Relaxed point defects in SnGeSeS (Pmc21)

Each is one defect in a periodic cell, named by the atoms that it adds and removes. Nearby atoms may have rearranged, and its site needn't be the most stable one. Unless it was free, the lattice is the bulk crystal's, which may come from another functional.

Ge in place of one Se atom (Ge13S12Se11Sn12, charge -2), loosely relaxed in r2SCAN+rVV10:
48
Lattice="-3.8711 8.966 0 -11.6134 0 0 0 -4.483 11.0611" pbc="T T T"
Sn -3.961 4.904 0.048
Sn -11.71 0.362 0.099
Sn -7.816 4.89 0.064
Ge -9.612 1.597 2.725
Ge -5.738 1.633 2.688
Ge -1.877 1.619 2.7
Se -11.517 3.302 2.749
Se -7.643 3.342 2.735
Se -3.783 3.347 2.734
Ge -13.486 6.075 2.661
Ge -9.621 6.08 2.698
Se -15.375 7.828 2.691
Se -11.52 7.794 2.727
Se -7.655 7.816 2.721
Ge -5.736 6.106 2.752
S -13.481 5.797 5.049
S -5.763 1.318 5.058
S -9.583 1.354 5.082
S -1.928 1.364 5.068
S -9.662 5.789 5.081
S -5.77 5.867 5.107
Sn -3.842 -0.431 5.542
Sn -11.613 4.003 5.543
Sn -7.705 -0.437 5.559
Sn -7.733 4.087 5.655
Sn -3.823 4.131 5.692
Sn -11.589 -0.284 5.759
Se -3.886 -3.328 8.237
Ge -5.832 -1.702 8.226
Ge -11.674 1.028 8.193
Ge -13.548 2.74 8.158
Ge -9.74 2.744 8.163
Ge -5.841 2.777 8.234
Se -11.653 -3.238 8.279
Ge -9.71 -1.555 8.305
Ge -1.831 -1.425 8.304
Se -7.77 1.067 8.279
Se -3.971 1.069 8.262
Se -11.686 5.569 8.268
S -5.89 -1.36 10.623
S -13.668 3.143 10.564
S -5.908 3.14 10.608
S -9.747 3.174 10.576
S -9.754 -1.313 10.675
S -2 -1.269 10.682
Sn -11.682 0.567 10.899
Sn -7.845 -4.07 11.02
Sn -3.968 -4.027 10.986

Ge in place of one Se atom (Ge13S12Se11Sn12, charge -1, atomic moments summing to 0.6 μB), relaxed in r2SCAN+rVV10:
48
Lattice="-3.8711 8.966 0 -11.6134 0 0 0 -4.483 11.0611" pbc="T T T"
Sn -11.693 0.357 0.081
Sn -7.816 4.879 0.079
Sn -3.951 4.888 0.064
Se -11.504 -1.093 2.734
Ge -9.615 1.619 2.719
Ge -5.746 1.633 2.694
Ge -1.878 1.638 2.699
Se -7.644 3.353 2.739
Se -3.79 3.355 2.743
Ge -13.49 6.101 2.674
Ge -9.623 6.084 2.696
Se -11.517 7.803 2.712
Se -7.664 7.831 2.71
Se -11.521 3.324 2.754
Ge -5.734 6.142 2.754
S -5.773 1.325 5.059
S -9.594 1.357 5.079
S -1.937 1.372 5.071
S -13.495 5.832 5.063
S -9.657 5.802 5.08
S -5.762 5.919 5.115
Sn -7.708 -0.436 5.537
Sn -3.868 -0.433 5.516
Sn -11.619 4.028 5.541
Sn -7.723 4.115 5.64
Sn -11.611 -0.273 5.662
Sn -3.842 4.159 5.657
Ge -9.704 2.711 8.128
Se -3.882 -3.332 8.237
Ge -5.828 -1.675 8.232
Ge -11.66 1.01 8.199
Ge -13.588 2.698 8.154
Se -0.031 -3.285 8.275
Ge -9.703 -1.573 8.345
Ge -1.877 -1.5 8.344
Se -7.754 1.066 8.276
Se -3.953 1.064 8.265
Ge -5.833 2.788 8.255
Se -11.666 5.601 8.262
S -13.648 3.143 10.549
S -9.756 3.154 10.535
S -5.88 -1.359 10.627
S -5.899 3.136 10.624
S -9.747 -1.352 10.707
S -2.003 -1.331 10.705
Sn -11.676 0.498 10.922
Sn -7.827 -4.072 11.019
Sn -3.974 -4.046 10.997

Sn in place of one S atom (Ge12S11Se12Sn13, charge -2), relaxed in r2SCAN+rVV10:
48
Lattice="-3.8711 8.966 0 -11.6134 0 0 0 -4.483 11.0611" pbc="T T T"
Sn -3.966 4.886 0.031
Sn -7.807 4.982 0.02
Sn -11.664 0.505 0.098
Sn -7.855 0.481 0.137
Sn -11.729 4.948 0.051
Ge -9.624 1.615 2.611
Se -7.616 3.319 2.636
Se -11.538 -1.072 2.707
Ge -5.692 1.638 2.679
Ge -1.911 1.631 2.708
Se -11.572 3.333 2.675
Se -3.768 3.402 2.725
Ge -9.597 6.044 2.693
Ge -5.725 6.135 2.742
Ge -13.502 6.166 2.736
Se -11.465 7.813 2.748
Se -7.675 7.793 2.727
S -5.69 1.34 5.029
S -1.972 1.327 5.055
S -9.601 5.655 5.062
S -13.498 5.936 5.075
S -5.763 5.92 5.088
Sn -9.632 1.491 5.272
Sn -7.711 3.854 5.429
Sn -7.613 -0.484 5.534
Sn -3.858 -0.435 5.526
Sn -11.573 3.96 5.516
Sn -11.694 -0.503 5.554
Sn -3.866 4.202 5.555
Ge -5.816 -1.699 8.211
Ge -1.963 -1.665 8.237
Ge -9.648 -1.597 8.225
Ge -9.692 2.766 8.25
Se -7.803 5.485 8.24
Se -0.012 -3.329 8.278
Se -11.724 1.087 8.336
Se -7.744 1.069 8.32
Se -3.91 1.107 8.28
Ge -5.807 2.846 8.279
Ge -13.564 2.857 8.272
Se -11.675 5.591 8.299
S -2.046 -1.353 10.641
S -5.873 -1.336 10.626
S -9.751 -1.246 10.603
S -9.777 3.106 10.684
S -13.633 3.215 10.665
S -5.869 3.191 10.655
Sn -3.986 -4.057 11.04

Sn in place of one S atom (Ge12S11Se12Sn13, charge -1, atomic moments summing to 0.6 μB), relaxed in r2SCAN+rVV10:
48
Lattice="-3.8711 8.966 0 -11.6134 0 0 0 -4.483 11.0611" pbc="T T T"
Sn -11.734 4.936 0.026
Sn -3.966 4.862 0.027
Sn -7.814 4.96 0.011
Sn -7.838 0.444 0.098
Sn -11.676 0.472 0.089
Ge -9.61 1.737 2.592
Se -7.594 3.371 2.643
Ge -5.699 1.632 2.697
Ge -1.894 1.635 2.725
Se -11.569 3.391 2.662
Se -3.769 3.38 2.733
Ge -9.601 6.101 2.661
Ge -5.722 6.14 2.737
Ge -13.503 6.162 2.73
Se -7.649 7.832 2.725
Se -11.529 -1.086 2.782
Se -11.482 7.832 2.758
S -9.605 5.719 5.038
S -5.694 1.376 5.062
S -1.965 1.372 5.09
S -5.794 5.846 5.092
S -13.499 5.888 5.089
Sn -9.636 1.44 5.234
Sn -7.722 3.938 5.409
Sn -3.853 -0.413 5.535
Sn -11.593 4.034 5.468
Sn -11.748 -0.457 5.648
Sn -7.558 -0.451 5.579
Sn -3.858 4.144 5.57
Ge -5.81 -1.708 8.228
Ge -1.973 -1.708 8.233
Ge -9.656 -1.619 8.224
Ge -9.692 2.753 8.242
Se -7.813 5.453 8.217
Se -0.015 -3.353 8.29
Se -11.723 1.086 8.329
Se -7.747 1.066 8.307
Se -3.908 1.089 8.284
Ge -13.579 2.846 8.286
Ge -5.795 2.83 8.271
Se -11.662 5.578 8.265
S -5.882 -1.367 10.634
S -2.042 -1.378 10.638
S -9.751 -1.262 10.598
S -5.865 3.171 10.648
S -9.767 3.095 10.658
S -13.641 3.181 10.672
Sn -3.973 -4.069 11.025

Sn in place of one Se atom (Ge12S12Se11Sn13, charge -2), loosely relaxed in r2SCAN+rVV10:
48
Lattice="-3.8711 8.966 0 -11.6134 0 0 0 -4.483 11.0611" pbc="T T T"
Sn -11.727 0.419 0.074
Sn -7.807 4.896 0.059
Sn -3.968 4.912 0.056
Ge -9.596 1.578 2.693
Ge -5.733 1.64 2.686
Ge -1.891 1.605 2.677
Se -7.642 3.34 2.731
Se -3.783 3.353 2.741
Ge -13.476 6.062 2.663
Ge -9.628 6.061 2.708
Se -15.379 7.82 2.652
Se -11.516 7.785 2.737
Se -7.672 7.798 2.732
Se -11.518 3.265 2.752
Ge -5.753 6.097 2.753
S -9.592 1.314 5.045
S -1.926 1.326 5.039
S -5.764 1.322 5.056
S -13.477 5.786 5.05
S -9.674 5.765 5.09
S -5.775 5.883 5.115
Sn -11.618 3.971 5.542
Sn -11.593 -0.382 5.61
Sn -7.698 -0.443 5.565
Sn -3.848 -0.429 5.565
Sn -7.738 4.072 5.651
Sn -3.834 4.127 5.692
Ge -5.828 -1.739 8.224
Sn -11.655 1.026 8.156
Ge -5.836 2.801 8.238
Ge -13.644 2.855 8.171
Ge -9.617 2.866 8.179
Se -11.661 -3.204 8.262
Ge -9.711 -1.536 8.315
Ge -1.871 -1.427 8.314
Se -7.74 1.095 8.279
Se -3.974 1.104 8.267
Se -11.68 5.531 8.277
Se -7.757 5.597 8.254
S -5.887 -1.358 10.617
S -13.686 3.187 10.567
S -9.726 3.182 10.591
S -5.9 3.155 10.615
S -9.739 -1.325 10.693
S -2.008 -1.26 10.7
Sn -7.837 -4.054 11.024
Sn -3.96 -4.023 11.025
Sn -11.674 0.536 11.026

Sn in place of one Se atom (Ge12S12Se11Sn13, charge -1, atomic moments summing to 0.6 μB), relaxed in r2SCAN+rVV10:
48
Lattice="-3.8711 8.966 0 -11.6134 0 0 0 -4.483 11.0611" pbc="T T T"
Sn -11.707 0.419 0.027
Sn -11.675 4.857 0.047
Sn -7.806 4.891 0.064
Sn -3.965 4.906 0.066
Ge -9.586 1.612 2.689
Ge -5.736 1.646 2.69
Ge -1.895 1.618 2.681
Se -7.635 3.364 2.729
Ge -13.485 6.087 2.704
Ge -9.632 6.068 2.716
Se -11.517 7.794 2.721
Se -7.688 7.807 2.723
Se -15.388 7.855 2.675
Se -11.525 3.293 2.762
Se -3.781 3.364 2.751
Ge -5.766 6.119 2.768
S -9.601 1.325 5.043
S -5.768 1.334 5.057
S -1.91 1.307 5.054
S -13.493 5.815 5.085
S -9.671 5.79 5.095
S -5.763 5.955 5.132
Sn -11.588 -0.422 5.484
Sn -7.694 -0.428 5.552
Sn -3.873 -0.43 5.555
Sn -11.616 4.02 5.586
Sn -7.733 4.118 5.671
Sn -3.856 4.142 5.674
Ge -13.675 2.84 8.136
Ge -9.59 2.833 8.107
Ge -5.808 -1.703 8.223
Sn -11.661 1.022 8.219
Ge -5.829 2.794 8.248
Se -7.745 5.61 8.249
Se -11.665 -3.23 8.274
Ge -9.704 -1.552 8.329
Ge -1.883 -1.461 8.338
Se -7.732 1.081 8.268
Se -3.967 1.091 8.271
Se -11.662 5.578 8.267
S -9.759 3.139 10.521
S -13.66 3.195 10.529
S -5.875 -1.342 10.614
S -5.896 3.155 10.622
S -9.716 -1.378 10.706
S -2.028 -1.33 10.716
Sn -7.819 -4.066 11.013
Sn -3.992 -4.065 11.014
